Relaxed structures: P4/nmm CaHI(001) on P63/mmc WSe2(0001)

3 cells of CaHI(001) on 5 of WSe2(0001), with [110] along [1-100]; the film is strained by +0.7% and −3.1% in the plane and +1.9% along its normal. The learned potential PET-MAD placed the film on the substrate, for up to three pairs of terminations. DFT then relaxed up to 6 Å on each side of the interface, with the rest of the substrate held and the rest of the film rigid, and the same atoms of each slab alone.

The strained slab of P4/nmm CaHI(001) alone (18 Ca, 18 H and 18 I atoms), relaxed in r2SCAN+rVV10:
54
Lattice="0 5.7146 0 -8.2483 -2.8573 0 0 0 38.4" pbc="T T F"
I -7.301 -2.398 7.449
I -4.553 0.458 7.448
I -1.8 3.318 7.449
Ca -7.301 0.462 9.064
Ca -1.804 0.464 9.066
Ca -4.551 3.319 9.065
H -5.923 -0.97 10.292
H -3.177 -0.97 10.292
H -5.927 1.888 10.293
H -3.177 1.886 10.293
H -0.427 1.889 10.291
H -0.426 4.746 10.293
Ca -7.299 -2.399 11.522
Ca -4.549 0.459 11.524
Ca -1.8 3.316 11.522
I -7.298 0.456 13.105
I -1.799 0.456 13.105
I -4.548 3.313 13.105
I -7.298 -2.399 16.339
I -4.548 0.458 16.339
I -1.799 3.315 16.339
Ca -7.297 0.458 17.947
Ca -1.798 0.458 17.947
Ca -4.548 3.315 17.947
H -5.924 -0.971 19.184
H -3.171 -0.973 19.183
H -5.92 1.884 19.183
H -3.175 1.886 19.184
H -0.421 1.884 19.183
H -0.425 4.744 19.184
Ca -7.297 -2.4 20.419
Ca -4.548 0.457 20.419
Ca -1.798 3.315 20.419
I -7.298 0.456 22.028
I -1.799 0.456 22.028
I -4.548 3.313 22.028
I -7.298 -2.399 25.262
I -4.548 0.458 25.262
I -1.799 3.315 25.262
Ca -7.297 0.458 26.87
Ca -1.798 0.458 26.87
Ca -4.548 3.315 26.87
H -5.933 -0.981 28.096
H -3.172 -0.971 28.095
H -5.921 1.886 28.095
H -3.184 1.876 28.096
H -0.422 1.886 28.095
H -0.434 4.734 28.096
Ca -7.306 -2.411 29.332
Ca -4.556 0.447 29.332
Ca -1.807 3.304 29.332
I -7.306 0.447 30.952
I -1.807 0.447 30.952
I -4.556 3.304 30.952
